Computed properties of Pb4N2HCl (R-3m)

Pb4N2HCl was built from Sr4N2HCl (R-3m; itself a constructed crystal) by replacing Sr by Pb.

We optimised the atoms and lattice with plane-wave r2SCAN in VASP, keeping the symmetry. For comparison we relaxed it with PBEsol (VASP) and the machine-learned potential PET-OMAD-S.

Computing times, on virtual CPUs of a shared Intel Xeon server
Method | k-points | One run
r2SCAN (VASP) | 11×11×11 | 3.8 min on 8 CPUs
PBEsol (VASP) | 11×11×11 | 2.8 min on 4 CPUs
r2SCAN+D3(BJ) (VASP) | 11×11×11 | 12 min on 4 CPUs
MGGAC (VASP) | 11×11×11 | 4.3 min on 4 CPUs
HSE06 (VASP) | 6×6×6 | 70 min on 16 CPUs
PET-OMAD-S | n/a | under 1 s on 1 CPU
One run is the wall time to compute the 8-atom cell from scratch, at fixed geometry with those k-points, plus any analysis of its bands, orbitals and charges, which differs between methods.

A machine-learned potential finds that this structure, once disturbed, distorts and gains at least 67 meV per atom. The density of states is a broadened average over interpolated bands, and can be 20% or more from the value at the Fermi level itself.

The crystal is trigonal (R-3m). Its primitive cell in POSCAR format:
Pb4N2HCl
1.0
3.7257 0 0
-1.8628 -3.2265 0
0 2.151 -13.3882
H N Cl Pb
1 2 1 4
Direct
0 0 0
0.7404 0.4809 0.2213
0.2596 0.5191 0.7787
0.5 0 0.5
0.8911 0.7822 0.6733
0.1089 0.2178 0.3267
0.6269 0.2539 0.8808
0.3731 0.7461 0.1192

Formation energy (eV/atom): r2SCAN gives 0.159, PBEsol gives 0.182, PET-OMAD-S gives 0.196
Volume per atom (Å³): r2SCAN gives 20.12, PBEsol gives 19.29, PET-OMAD-S gives 19.34
Bulk modulus (GPa): PET-OMAD-S gives 49
Density of states at E_F (states/eV per atom): r2SCAN gives 0.14, PBEsol gives 0.20

It has no band gap in r2SCAN, and the states at the Fermi level are mainly Pb p and N p.

At 0 K, PET-OMAD-S finds it unstable, with imaginary vibration in a supercell of 32 atoms (down to 314i cm⁻¹). In r2SCAN it is unstable against its elements.